Relaxed structures from a DFT study of an adlayer of SiH on Mo(111)

They can include metastable forms and reference structures, such as a clean host or a free molecule. Learned potentials proposed many of the starting structures, and made any amorphous part.

A slab (H12Mo84Si12), relaxed in rev-vdW-DF2 with the first 42 atoms held:
108
Lattice="11.7814 0 0 -5.8907 10.203 0 0 0 27.5" pbc="T T F"
Mo 9.257 0.486 6
Mo 1.683 1.943 6
Mo 5.891 3.401 6
Mo -1.683 4.859 6
Mo 2.525 6.316 6
Mo 6.732 7.774 6
Mo -0.841 9.231 6
Mo 6.732 0.972 6.909
Mo -0.841 2.429 6.909
Mo 3.366 3.887 6.909
Mo 7.574 5.344 6.909
Mo 0 6.802 6.909
Mo 4.208 8.26 6.909
Mo -3.366 9.717 6.909
Mo 0 0 7.818
Mo 4.208 1.458 7.818
Mo 8.415 2.915 7.818
Mo 0.842 4.373 7.818
Mo 5.049 5.83 7.818
Mo -2.525 7.288 7.818
Mo 1.683 8.745 7.818
Mo 9.257 0.486 8.727
Mo 1.683 1.943 8.727
Mo 5.891 3.401 8.727
Mo -1.683 4.859 8.727
Mo 2.525 6.316 8.727
Mo 6.732 7.774 8.727
Mo -0.841 9.231 8.727
Mo 6.732 0.972 9.636
Mo -0.841 2.429 9.636
Mo 3.366 3.887 9.636
Mo 7.574 5.344 9.636
Mo 0 6.802 9.636
Mo 4.208 8.26 9.636
Mo -3.366 9.717 9.636
Mo 0 0 10.545
Mo 4.208 1.458 10.545
Mo 8.415 2.915 10.545
Mo 0.842 4.373 10.545
Mo 5.049 5.83 10.545
Mo -2.525 7.288 10.545
Mo 1.683 8.745 10.545
Mo 9.259 0.496 11.468
Mo 1.678 1.952 11.463
Mo 5.889 3.405 11.461
Mo -1.679 4.851 11.463
Mo 2.529 6.325 11.496
Mo 6.727 7.768 11.456
Mo -0.835 9.226 11.46
Mo -3.365 9.709 12.336
Mo 6.736 0.963 12.353
Mo -0.843 2.433 12.414
Mo 3.359 3.878 12.379
Mo 7.575 5.341 12.353
Mo 0.004 6.801 12.381
Mo 4.214 8.263 12.383
Mo 0.004 0.001 13.293
Mo 4.193 1.441 13.277
Mo 8.397 2.912 13.328
Mo 0.855 4.39 13.31
Mo 5.041 5.822 13.326
Mo -2.517 7.272 13.278
Mo 1.697 8.755 13.328
Mo 9.272 0.489 14.14
Mo 1.666 1.936 14.139
Mo 5.863 3.393 14.126
Mo -1.653 4.855 14.137
Mo 6.721 7.783 14.122
Mo -0.831 9.229 14.116
Mo 2.522 6.307 14.2
Mo 6.67 0.993 15.097
Mo 3.348 3.869 15.132
Mo 7.618 5.364 15.052
Mo 0.008 6.836 15.133
Mo 4.235 8.27 15.134
Mo -3.347 9.639 15.069
Mo -0.878 2.456 15.157
Mo 4.116 1.375 16.01
Mo 8.328 2.894 16.008
Mo 5.079 5.796 15.995
Mo -2.513 7.27 15.969
Mo 1.736 8.798 16.005
Mo 0.819 4.447 16.09
Mo -5.769 10.185 16.063
Si 1.575 2.108 16.638
Si 5.689 3.235 16.648
Si -0.798 9.237 16.64
Si 9.536 0.567 16.663
Si -1.807 4.842 16.669
Si 6.807 7.617 16.654
Si 3.031 5.036 17.415
Si 1.177 6.688 17.44
Si 3.521 7.408 17.434
Si 2.406 0.129 17.479
Si 7.424 0.736 17.499
H -0.342 4.619 17.506
Si 7.127 4.843 17.462
H -1.696 8.11 17.506
H 6.226 8.972 17.458
H 10.894 0.285 17.605
H 4.8 2.168 17.59
H 1.082 3.384 17.595
H 3.196 4.425 18.779
H 0.576 6.764 18.814
H 3.924 7.887 18.802
H 6.927 0.948 18.893
H 7.446 5.203 18.874
H -3.431 9.826 18.879

A slab (H13Mo84Si13), relaxed in rev-vdW-DF2 with the first 42 atoms held:
110
Lattice="11.7814 0 0 -5.8907 10.203 0 0 0 27.5" pbc="T T F"
Mo 9.257 0.486 6
Mo 1.683 1.943 6
Mo 5.891 3.401 6
Mo -1.683 4.859 6
Mo 2.525 6.316 6
Mo 6.732 7.774 6
Mo -0.841 9.231 6
Mo 6.732 0.972 6.909
Mo -0.841 2.429 6.909
Mo 3.366 3.887 6.909
Mo 7.574 5.344 6.909
Mo 0 6.802 6.909
Mo 4.208 8.26 6.909
Mo -3.366 9.717 6.909
Mo 0 0 7.818
Mo 4.208 1.458 7.818
Mo 8.415 2.915 7.818
Mo 0.842 4.373 7.818
Mo 5.049 5.83 7.818
Mo -2.525 7.288 7.818
Mo 1.683 8.745 7.818
Mo 9.257 0.486 8.727
Mo 1.683 1.943 8.727
Mo 5.891 3.401 8.727
Mo -1.683 4.859 8.727
Mo 2.525 6.316 8.727
Mo 6.732 7.774 8.727
Mo -0.841 9.231 8.727
Mo 6.732 0.972 9.636
Mo -0.841 2.429 9.636
Mo 3.366 3.887 9.636
Mo 7.574 5.344 9.636
Mo 0 6.802 9.636
Mo 4.208 8.26 9.636
Mo -3.366 9.717 9.636
Mo 0 0 10.545
Mo 4.208 1.458 10.545
Mo 8.415 2.915 10.545
Mo 0.842 4.373 10.545
Mo 5.049 5.83 10.545
Mo -2.525 7.288 10.545
Mo 1.683 8.745 10.545
Mo 9.252 0.493 11.47
Mo 1.683 1.956 11.461
Mo 5.897 3.408 11.47
Mo -1.681 4.855 11.472
Mo 2.526 6.319 11.501
Mo 6.726 7.765 11.46
Mo -0.832 9.226 11.463
Mo -3.363 9.712 12.329
Mo 6.733 0.97 12.364
Mo -0.845 2.435 12.359
Mo 3.364 3.885 12.379
Mo 7.577 5.337 12.364
Mo 0.001 6.803 12.386
Mo 4.216 8.256 12.383
Mo 4.208 1.448 13.275
Mo 8.42 2.917 13.35
Mo 0.841 4.38 13.332
Mo 5.05 5.824 13.326
Mo -2.52 7.278 13.285
Mo 1.684 8.75 13.326
Mo -5.887 10.202 13.277
Mo 9.26 0.493 14.143
Mo 1.677 1.946 14.106
Mo 5.874 3.412 14.142
Mo 6.753 7.769 14.13
Mo -0.843 9.229 14.13
Mo -1.666 4.866 14.165
Mo 2.515 6.31 14.202
Mo 6.685 1.019 15.108
Mo -0.835 2.371 15.132
Mo 3.347 3.88 15.128
Mo 7.623 5.381 15.126
Mo 0.002 6.849 15.137
Mo 4.22 8.259 15.102
Mo -3.349 9.678 15.051
Mo 4.108 1.387 16.008
Mo 5.059 5.806 16.006
Mo 1.726 8.792 16.014
Mo -5.769 10.188 16.013
Mo 8.377 2.921 16.067
Mo 0.759 4.42 16.118
Mo -2.545 7.389 16.068
Si 1.638 2.134 16.608
Si 9.542 0.405 16.664
Si 5.673 3.199 16.664
Si -1.778 5.089 16.656
Si 6.571 7.786 16.661
Si -0.716 9.352 16.652
Si 2.99 5.037 17.409
Si 1.134 6.675 17.446
Si 3.487 7.405 17.425
Si 2.307 0.117 17.474
Si 7.464 0.761 17.507
Si -1.192 3.087 17.512
Si 6.994 4.829 17.506
H -3.778 7.581 17.482
H -1.684 8.292 17.488
H 10.896 0.033 17.606
H 4.769 2.144 17.609
H 1.132 3.487 17.641
H -2.152 6.376 17.607
H 3.176 4.427 18.77
H 0.549 6.787 18.828
H 3.891 7.891 18.789
H 6.978 0.929 18.911
H -0.91 2.644 18.912
H 7.396 5.17 18.907
H -3.406 9.859 18.882

A slab (H13Mo84Si13), relaxed in rev-vdW-DF2 with the first 42 atoms held:
110
Lattice="11.7814 0 0 -5.8907 10.203 0 0 0 27.5" pbc="T T F"
Mo 9.257 0.486 6
Mo 1.683 1.943 6
Mo 5.891 3.401 6
Mo -1.683 4.859 6
Mo 2.525 6.316 6
Mo 6.732 7.774 6
Mo -0.841 9.231 6
Mo 6.732 0.972 6.909
Mo -0.841 2.429 6.909
Mo 3.366 3.887 6.909
Mo 7.574 5.344 6.909
Mo 0 6.802 6.909
Mo 4.208 8.26 6.909
Mo -3.366 9.717 6.909
Mo 0 0 7.818
Mo 4.208 1.458 7.818
Mo 8.415 2.915 7.818
Mo 0.842 4.373 7.818
Mo 5.049 5.83 7.818
Mo -2.525 7.288 7.818
Mo 1.683 8.745 7.818
Mo 9.257 0.486 8.727
Mo 1.683 1.943 8.727
Mo 5.891 3.401 8.727
Mo -1.683 4.859 8.727
Mo 2.525 6.316 8.727
Mo 6.732 7.774 8.727
Mo -0.841 9.231 8.727
Mo 6.732 0.972 9.636
Mo -0.841 2.429 9.636
Mo 3.366 3.887 9.636
Mo 7.574 5.344 9.636
Mo 0 6.802 9.636
Mo 4.208 8.26 9.636
Mo -3.366 9.717 9.636
Mo 0 0 10.545
Mo 4.208 1.458 10.545
Mo 8.415 2.915 10.545
Mo 0.842 4.373 10.545
Mo 5.049 5.83 10.545
Mo -2.525 7.288 10.545
Mo 1.683 8.745 10.545
Mo 9.253 0.495 11.47
Mo 1.681 1.955 11.457
Mo 5.896 3.407 11.47
Mo -1.681 4.851 11.473
Mo 2.526 6.319 11.5
Mo 6.721 7.764 11.46
Mo -0.829 9.226 11.461
Mo -3.359 9.713 12.33
Mo 6.737 0.969 12.363
Mo -0.848 2.433 12.359
Mo 3.364 3.886 12.377
Mo 7.577 5.333 12.368
Mo -0.002 6.808 12.384
Mo 4.206 8.258 12.388
Mo 4.205 1.447 13.274
Mo 0.837 4.381 13.329
Mo 5.046 5.823 13.326
Mo -2.525 7.274 13.267
Mo 1.698 8.75 13.329
Mo 5.89 10.201 13.271
Mo 8.416 2.92 13.354
Mo 9.26 0.488 14.148
Mo 1.677 1.946 14.097
Mo 5.877 3.405 14.138
Mo 6.737 7.77 14.117
Mo -0.835 9.237 14.118
Mo -1.666 4.866 14.165
Mo 2.509 6.317 14.2
Mo 6.68 1.018 15.113
Mo -0.838 2.38 15.135
Mo 3.34 3.874 15.123
Mo 0.005 6.852 15.148
Mo -3.372 9.659 15.051
Mo 7.607 5.406 15.15
Mo 4.279 8.246 15.158
Mo 0.107 0.029 15.984
Mo 4.095 1.361 16.012
Mo 5.032 5.772 15.976
Mo -2.502 7.384 15.977
Mo 1.737 8.79 16.018
Mo 8.376 2.936 16.069
Mo 0.763 4.427 16.115
Si 1.637 2.129 16.601
Si -0.717 9.318 16.647
Si 9.539 0.409 16.671
Si 5.649 3.174 16.662
Si -1.778 5.133 16.674
Si 6.721 7.784 16.704
Si 2.984 5.034 17.411
Si 3.493 7.398 17.437
Si 2.297 0.087 17.468
Si 7.462 0.764 17.508
Si -1.198 3.121 17.512
Si 6.979 4.79 17.509
Si 1.137 6.678 17.457
H -1.76 8.299 17.461
H 10.903 0.026 17.591
H 4.747 2.114 17.613
H 1.133 3.478 17.631
H -2.326 6.409 17.584
H 6.696 7.723 18.209
H 3.178 4.416 18.768
H 0.558 6.786 18.841
H 3.911 7.851 18.808
H 6.97 0.926 18.91
H -0.911 2.673 18.909
H 7.326 5.15 18.92
H -3.449 9.839 18.882

A slab (H13Mo84Si13), relaxed in rev-vdW-DF2 with the first 42 atoms held:
110
Lattice="11.7814 0 0 -5.8907 10.203 0 0 0 27.5" pbc="T T F"
Mo 9.257 0.486 6
Mo 1.683 1.943 6
Mo 5.891 3.401 6
Mo -1.683 4.859 6
Mo 2.525 6.316 6
Mo 6.732 7.774 6
Mo -0.841 9.231 6
Mo 6.732 0.972 6.909
Mo -0.841 2.429 6.909
Mo 3.366 3.887 6.909
Mo 7.574 5.344 6.909
Mo 0 6.802 6.909
Mo 4.208 8.26 6.909
Mo -3.366 9.717 6.909
Mo 0 0 7.818
Mo 4.208 1.458 7.818
Mo 8.415 2.915 7.818
Mo 0.842 4.373 7.818
Mo 5.049 5.83 7.818
Mo -2.525 7.288 7.818
Mo 1.683 8.745 7.818
Mo 9.257 0.486 8.727
Mo 1.683 1.943 8.727
Mo 5.891 3.401 8.727
Mo -1.683 4.859 8.727
Mo 2.525 6.316 8.727
Mo 6.732 7.774 8.727
Mo -0.841 9.231 8.727
Mo 6.732 0.972 9.636
Mo -0.841 2.429 9.636
Mo 3.366 3.887 9.636
Mo 7.574 5.344 9.636
Mo 0 6.802 9.636
Mo 4.208 8.26 9.636
Mo -3.366 9.717 9.636
Mo 0 0 10.545
Mo 4.208 1.458 10.545
Mo 8.415 2.915 10.545
Mo 0.842 4.373 10.545
Mo 5.049 5.83 10.545
Mo -2.525 7.288 10.545
Mo 1.683 8.745 10.545
Mo 9.266 0.488 11.464
Mo 1.679 1.954 11.466
Mo 5.885 3.407 11.461
Mo -1.677 4.855 11.467
Mo 2.525 6.324 11.495
Mo 6.727 7.767 11.457
Mo -0.833 9.232 11.459
Mo -3.358 9.711 12.338
Mo 6.734 0.964 12.355
Mo -0.834 2.434 12.409
Mo 3.36 3.88 12.379
Mo 7.564 5.337 12.409
Mo 0 6.804 12.379
Mo 4.217 8.266 12.381
Mo 4.194 1.45 13.283
Mo 8.408 2.901 13.285
Mo 0.847 4.395 13.319
Mo 5.024 5.829 13.313
Mo -2.517 7.276 13.266
Mo 1.693 8.758 13.32
Mo -5.869 10.198 13.296
Mo 9.278 0.494 14.135
Mo 1.683 1.94 14.14
Mo 5.875 3.396 14.135
Mo -1.671 4.857 14.145
Mo 6.75 7.781 14.136
Mo -0.834 9.229 14.124
Mo 2.515 6.314 14.195
Mo 6.677 1.008 15.087
Mo -0.854 2.436 15.128
Mo 3.339 3.883 15.137
Mo 7.566 5.328 15.053
Mo -0.004 6.841 15.124
Mo 4.227 8.287 15.118
Mo -3.321 9.647 15.082
Mo 4.172 1.433 16.011
Mo 8.378 2.842 16.027
Mo 5.01 5.845 15.965
Mo -2.499 7.278 16.016
Mo 1.73 8.81 15.998
Mo 0.791 4.454 16.101
Mo -5.723 10.187 16.077
Si 1.597 2.128 16.639
Si 5.764 3.439 16.643
Si 6.685 7.647 16.634
Si -0.76 9.297 16.644
Si 9.573 0.522 16.653
Si -1.831 4.802 16.658
Si 2.997 5.06 17.416
Si 1.141 6.714 17.434
Si 3.48 7.437 17.426
Si 2.485 0.183 17.485
Si 7.455 0.748 17.484
H 4.896 2.293 17.532
H -0.4 4.622 17.524
H -1.677 8.15 17.489
H 6.248 8.997 17.497
H 10.929 0.311 17.613
H 1.062 3.381 17.602
Si 7.569 4.11 18.072
Si -3.648 6.377 18.076
H 3.186 4.46 18.78
H 0.534 6.797 18.807
H 3.914 7.904 18.788
H 6.969 0.952 18.883
H -3.379 9.853 18.88
H 7.412 3.538 19.463
H -3.504 6.965 19.462

A slab (H13Mo84Si13), relaxed in rev-vdW-DF2 with the first 42 atoms held:
110
Lattice="11.7814 0 0 -5.8907 10.203 0 0 0 27.5" pbc="T T F"
Mo 9.257 0.486 6
Mo 1.683 1.943 6
Mo 5.891 3.401 6
Mo -1.683 4.859 6
Mo 2.525 6.316 6
Mo 6.732 7.774 6
Mo -0.841 9.231 6
Mo 6.732 0.972 6.909
Mo -0.841 2.429 6.909
Mo 3.366 3.887 6.909
Mo 7.574 5.344 6.909
Mo 0 6.802 6.909
Mo 4.208 8.26 6.909
Mo -3.366 9.717 6.909
Mo 0 0 7.818
Mo 4.208 1.458 7.818
Mo 8.415 2.915 7.818
Mo 0.842 4.373 7.818
Mo 5.049 5.83 7.818
Mo -2.525 7.288 7.818
Mo 1.683 8.745 7.818
Mo 9.257 0.486 8.727
Mo 1.683 1.943 8.727
Mo 5.891 3.401 8.727
Mo -1.683 4.859 8.727
Mo 2.525 6.316 8.727
Mo 6.732 7.774 8.727
Mo -0.841 9.231 8.727
Mo 6.732 0.972 9.636
Mo -0.841 2.429 9.636
Mo 3.366 3.887 9.636
Mo 7.574 5.344 9.636
Mo 0 6.802 9.636
Mo 4.208 8.26 9.636
Mo -3.366 9.717 9.636
Mo 0 0 10.545
Mo 4.208 1.458 10.545
Mo 8.415 2.915 10.545
Mo 0.842 4.373 10.545
Mo 5.049 5.83 10.545
Mo -2.525 7.288 10.545
Mo 1.683 8.745 10.545
Mo 9.262 0.483 11.459
Mo 1.684 1.95 11.466
Mo 5.886 3.407 11.464
Mo -1.674 4.851 11.47
Mo 2.519 6.321 11.493
Mo 6.729 7.777 11.464
Mo -0.836 9.235 11.454
Mo 6.73 0.964 12.339
Mo -0.829 2.428 12.397
Mo 3.357 3.88 12.374
Mo 7.573 5.339 12.396
Mo -0.007 6.803 12.379
Mo 4.219 8.267 12.377
Mo -3.358 9.722 12.393
Mo 4.206 1.468 13.287
Mo 8.41 2.901 13.274
Mo 0.848 4.382 13.324
Mo 5.029 5.836 13.29
Mo -2.521 7.279 13.253
Mo 1.692 8.746 13.315
Mo -5.874 10.201 13.295
Mo 9.273 0.483 14.121
Mo 1.69 1.943 14.146
Mo 5.872 3.406 14.131
Mo -1.683 4.85 14.144
Mo 6.747 7.78 14.138
Mo -0.844 9.229 14.122
Mo 2.524 6.319 14.185
Mo 6.686 0.986 15.039
Mo 7.574 5.325 15.04
Mo -0.841 2.408 15.131
Mo 3.336 3.889 15.133
Mo 0.006 6.825 15.113
Mo 4.225 8.273 15.125
Mo -3.313 9.735 15.139
Mo 4.225 1.501 16.004
Mo 8.398 2.806 16.002
Mo 0.795 4.396 16.039
Mo 4.999 5.848 16.036
Mo -2.494 7.295 15.966
Mo 1.707 8.787 15.996
Mo -5.779 10.164 16.015
Si 9.524 0.472 16.642
Si -0.824 9.332 16.64
Si 1.63 1.951 16.672
Si 5.96 3.523 16.66
Si -1.786 4.793 16.673
Si 6.828 7.657 16.663
Si 7.374 0.732 17.447
Si 2.932 4.99 17.433
Si 1.125 6.659 17.421
Si 3.436 7.411 17.426
H -1.695 8.094 17.442
H 3.069 1.686 17.493
H 5.076 2.436 17.514
H -0.379 4.429 17.547
H 6.43 9.016 17.506
H 10.88 0.292 17.582
Si -3.23 6.376 18.138
Si 8.046 3.932 18.177
Si 6.213 5.608 18.192
H 6.906 0.983 18.845
H 3.184 4.446 18.814
H 0.488 6.736 18.781
H 3.853 7.864 18.8
H -2.85 6.774 19.536
H 8.246 3.492 19.603
H 5.724 5.704 19.612

A slab (H14Mo84Si14), relaxed in rev-vdW-DF2 with the first 42 atoms held:
112
Lattice="11.7814 0 0 -5.8907 10.203 0 0 0 27.5" pbc="T T F"
Mo 9.257 0.486 6
Mo 1.683 1.943 6
Mo 5.891 3.401 6
Mo -1.683 4.859 6
Mo 2.525 6.316 6
Mo 6.732 7.774 6
Mo -0.841 9.231 6
Mo 6.732 0.972 6.909
Mo -0.841 2.429 6.909
Mo 3.366 3.887 6.909
Mo 7.574 5.344 6.909
Mo 0 6.802 6.909
Mo 4.208 8.26 6.909
Mo -3.366 9.717 6.909
Mo 0 0 7.818
Mo 4.208 1.458 7.818
Mo 8.415 2.915 7.818
Mo 0.842 4.373 7.818
Mo 5.049 5.83 7.818
Mo -2.525 7.288 7.818
Mo 1.683 8.745 7.818
Mo 9.257 0.486 8.727
Mo 1.683 1.943 8.727
Mo 5.891 3.401 8.727
Mo -1.683 4.859 8.727
Mo 2.525 6.316 8.727
Mo 6.732 7.774 8.727
Mo -0.841 9.231 8.727
Mo 6.732 0.972 9.636
Mo -0.841 2.429 9.636
Mo 3.366 3.887 9.636
Mo 7.574 5.344 9.636
Mo 0 6.802 9.636
Mo 4.208 8.26 9.636
Mo -3.366 9.717 9.636
Mo 0 0 10.545
Mo 4.208 1.458 10.545
Mo 8.415 2.915 10.545
Mo 0.842 4.373 10.545
Mo 5.049 5.83 10.545
Mo -2.525 7.288 10.545
Mo 1.683 8.745 10.545
Mo 9.268 0.484 11.463
Mo 1.68 1.954 11.471
Mo 5.884 3.402 11.464
Mo -1.672 4.853 11.473
Mo 2.52 6.321 11.495
Mo 6.728 7.775 11.465
Mo -0.834 9.234 11.455
Mo 6.731 0.964 12.349
Mo -3.358 9.715 12.34
Mo -0.831 2.432 12.403
Mo 3.352 3.884 12.376
Mo 7.573 5.337 12.395
Mo 0 6.804 12.379
Mo 4.217 8.263 12.377
Mo 4.195 1.453 13.293
Mo 8.41 2.902 13.275
Mo 0.849 4.395 13.331
Mo 5.029 5.83 13.286
Mo -2.522 7.28 13.259
Mo 1.694 8.753 13.316
Mo -5.868 10.201 13.31
Mo 9.277 0.49 14.125
Mo 1.675 1.945 14.149
Mo 5.864 3.41 14.124
Mo 6.74 7.779 14.139
Mo -0.834 9.229 14.118
Mo -1.671 4.856 14.157
Mo 2.516 6.314 14.202
Mo 7.578 5.321 15.043
Mo 6.673 1.001 15.06
Mo -0.851 2.407 15.142
Mo 3.333 3.882 15.132
Mo 0 6.85 15.118
Mo 4.23 8.292 15.112
Mo -3.303 9.68 15.087
Mo 4.183 1.477 16.026
Mo 8.388 2.803 16.008
Mo 5.011 5.841 16.021
Mo -2.488 7.307 15.995
Mo 1.73 8.81 15.995
Mo 0.746 4.452 16.13
Mo -5.705 10.151 16.097
Si 5.914 3.478 16.647
Si -0.748 9.335 16.634
Si 9.587 0.492 16.652
Si 1.591 2.135 16.651
Si -1.873 4.814 16.685
Si 6.802 7.571 16.663
Si 2.969 5.056 17.404
Si 1.132 6.722 17.437
Si 3.465 7.443 17.412
Si 2.497 0.205 17.5
Si 7.454 0.741 17.464
H 4.998 2.421 17.539
H -1.655 8.159 17.458
H 6.305 8.895 17.515
H 10.923 0.279 17.635
H 1.056 3.395 17.626
H -0.46 4.621 17.561
Si 8.026 3.91 18.193
Si 6.196 5.545 18.192
Si -3.255 6.372 18.161
H 3.168 4.469 18.776
H 0.539 6.818 18.816
H 3.902 7.888 18.783
H 6.972 0.962 18.865
H -3.352 9.864 18.894
H 8.272 3.473 19.613
H 5.692 5.695 19.602
H -2.875 6.755 19.566

A slab (H14Mo84Si14), relaxed in rev-vdW-DF2 with the first 42 atoms held:
112
Lattice="11.7814 0 0 -5.8907 10.203 0 0 0 27.5" pbc="T T F"
Mo 9.257 0.486 6
Mo 1.683 1.943 6
Mo 5.891 3.401 6
Mo -1.683 4.859 6
Mo 2.525 6.316 6
Mo 6.732 7.774 6
Mo -0.841 9.231 6
Mo 6.732 0.972 6.909
Mo -0.841 2.429 6.909
Mo 3.366 3.887 6.909
Mo 7.574 5.344 6.909
Mo 0 6.802 6.909
Mo 4.208 8.26 6.909
Mo -3.366 9.717 6.909
Mo 0 0 7.818
Mo 4.208 1.458 7.818
Mo 8.415 2.915 7.818
Mo 0.842 4.373 7.818
Mo 5.049 5.83 7.818
Mo -2.525 7.288 7.818
Mo 1.683 8.745 7.818
Mo 9.257 0.486 8.727
Mo 1.683 1.943 8.727
Mo 5.891 3.401 8.727
Mo -1.683 4.859 8.727
Mo 2.525 6.316 8.727
Mo 6.732 7.774 8.727
Mo -0.841 9.231 8.727
Mo 6.732 0.972 9.636
Mo -0.841 2.429 9.636
Mo 3.366 3.887 9.636
Mo 7.574 5.344 9.636
Mo 0 6.802 9.636
Mo 4.208 8.26 9.636
Mo -3.366 9.717 9.636
Mo 0 0 10.545
Mo 4.208 1.458 10.545
Mo 8.415 2.915 10.545
Mo 0.842 4.373 10.545
Mo 5.049 5.83 10.545
Mo -2.525 7.288 10.545
Mo 1.683 8.745 10.545
Mo 9.265 0.482 11.462
Mo 1.684 1.949 11.468
Mo 5.893 3.395 11.472
Mo -1.673 4.864 11.471
Mo 2.522 6.315 11.493
Mo 6.723 7.777 11.466
Mo -0.838 9.238 11.456
Mo -3.363 9.719 12.343
Mo 6.734 0.964 12.397
Mo -0.828 2.435 12.351
Mo 3.367 3.881 12.375
Mo 7.569 5.337 12.395
Mo -0.006 6.808 12.377
Mo 4.213 8.262 12.377
Mo 0.007 0.007 13.318
Mo 4.207 1.448 13.297
Mo 8.44 2.908 13.276
Mo 0.85 4.389 13.326
Mo 5.034 5.817 13.283
Mo -2.533 7.295 13.266
Mo 1.683 8.737 13.291
Mo 9.267 0.482 14.127
Mo 1.694 1.947 14.139
Mo 5.887 3.396 14.144
Mo -1.67 4.864 14.144
Mo 6.725 7.774 14.133
Mo -0.844 9.231 14.126
Mo 2.513 6.316 14.197
Mo 7.578 5.329 15.049
Mo 6.733 0.995 15.128
Mo -0.792 2.435 15.101
Mo 3.358 3.878 15.118
Mo -0.04 6.828 15.122
Mo 4.224 8.286 15.102
Mo -3.354 9.691 15.095
Mo 4.209 1.47 16.028
Mo 8.477 2.837 15.994
Mo 5.032 5.83 16.014
Mo -2.548 7.334 16.008
Mo 1.649 8.69 16
Mo 0.067 0.029 16.069
Mo 0.763 4.459 16.115
Si 1.628 2.144 16.642
Si -0.76 9.337 16.644
Si 9.015 0.313 16.654
Si 5.988 3.402 16.677
Si -1.881 4.928 16.683
Si 6.733 7.682 16.66
Si 2.994 5.008 17.397
Si 3.464 7.381 17.388
Si 2.478 0.205 17.49
Si 10.479 1.8 17.492
H 4.983 2.384 17.546
H -0.482 4.618 17.532
Si 1.124 6.653 17.458
H -1.68 8.18 17.464
H 6.15 8.984 17.543
H 1.103 3.413 17.615
H 1.991 9.604 17.571
Si 8.039 3.882 18.186
Si 6.182 5.502 18.186
Si -3.318 6.364 18.179
H 3.864 7.886 18.747
H 3.186 4.415 18.767
H 0.562 6.751 18.85
H -1.056 2.279 18.889
H -3.421 9.876 18.886
H 8.235 3.391 19.595
H 5.658 5.57 19.595
H -2.915 6.746 19.578

A slab (H14Mo84Si14), relaxed in rev-vdW-DF2 with the first 42 atoms held:
112
Lattice="11.7814 0 0 -5.8907 10.203 0 0 0 27.5" pbc="T T F"
Mo 9.257 0.486 6
Mo 1.683 1.943 6
Mo 5.891 3.401 6
Mo -1.683 4.859 6
Mo 2.525 6.316 6
Mo 6.732 7.774 6
Mo -0.841 9.231 6
Mo 6.732 0.972 6.909
Mo -0.841 2.429 6.909
Mo 3.366 3.887 6.909
Mo 7.574 5.344 6.909
Mo 0 6.802 6.909
Mo 4.208 8.26 6.909
Mo -3.366 9.717 6.909
Mo 0 0 7.818
Mo 4.208 1.458 7.818
Mo 8.415 2.915 7.818
Mo 0.842 4.373 7.818
Mo 5.049 5.83 7.818
Mo -2.525 7.288 7.818
Mo 1.683 8.745 7.818
Mo 9.257 0.486 8.727
Mo 1.683 1.943 8.727
Mo 5.891 3.401 8.727
Mo -1.683 4.859 8.727
Mo 2.525 6.316 8.727
Mo 6.732 7.774 8.727
Mo -0.841 9.231 8.727
Mo 6.732 0.972 9.636
Mo -0.841 2.429 9.636
Mo 3.366 3.887 9.636
Mo 7.574 5.344 9.636
Mo 0 6.802 9.636
Mo 4.208 8.26 9.636
Mo -3.366 9.717 9.636
Mo 0 0 10.545
Mo 4.208 1.458 10.545
Mo 8.415 2.915 10.545
Mo 0.842 4.373 10.545
Mo 5.049 5.83 10.545
Mo -2.525 7.288 10.545
Mo 1.683 8.745 10.545
Mo 9.258 0.492 11.473
Mo 1.681 1.95 11.457
Mo 5.897 3.405 11.473
Mo -1.676 4.864 11.466
Mo 2.533 6.312 11.494
Mo 6.728 7.769 11.463
Mo -0.831 9.229 11.467
Mo -0.846 2.435 12.35
Mo -3.362 9.714 12.33
Mo 6.736 0.968 12.414
Mo 3.369 3.879 12.371
Mo 7.577 5.342 12.36
Mo -0.001 6.804 12.383
Mo 4.218 8.256 12.379
Mo 4.207 1.445 13.28
Mo 8.432 2.93 13.315
Mo 0.843 4.376 13.318
Mo 5.056 5.821 13.324
Mo -2.518 7.295 13.292
Mo 1.695 8.733 13.291
Mo 5.89 10.199 13.286
Mo 1.673 1.945 14.099
Mo 5.891 3.406 14.144
Mo 6.752 7.778 14.14
Mo 9.252 0.49 14.16
Mo -1.673 4.863 14.159
Mo 2.517 6.3 14.187
Mo -0.831 9.231 14.163
Mo 6.739 0.995 15.109
Mo -0.843 2.363 15.11
Mo 3.356 3.873 15.115
Mo 7.63 5.409 15.11
Mo -0.009 6.836 15.12
Mo 4.218 8.253 15.105
Mo -3.371 9.692 15.058
Mo 0.037 0.005 16.026
Mo 4.103 1.397 15.985
Mo 5.072 5.799 16.001
Mo 1.732 8.702 16.006
Mo 8.394 2.982 16.107
Mo 0.774 4.408 16.088
Mo -2.54 7.415 16.078
Si 1.626 2.121 16.596
Si -1.748 5.118 16.647
Si 9.286 0.414 16.711
Si 5.698 3.186 16.658
Si 6.561 7.813 16.674
Si -0.716 9.41 16.71
Si 3.006 4.999 17.398
Si 1.145 6.605 17.422
Si 3.5 7.367 17.424
Si 2.241 0.105 17.473
Si -1.144 3.095 17.474
Si 6.987 4.889 17.495
H -3.782 7.608 17.492
H -1.661 8.305 17.503
H 10.719 0.078 17.562
H 4.777 2.163 17.588
H 1.12 3.486 17.621
H -2.153 6.379 17.614
Si 7.918 1.769 18.24
Si 1.227 9.832 18.195
H 3.183 4.382 18.758
H 0.567 6.743 18.805
H 3.873 7.861 18.794
H -0.904 2.65 18.88
H 7.403 5.177 18.905
H -3.406 9.884 18.883
H 1.267 9.102 19.515
H 8.25 2.297 19.615
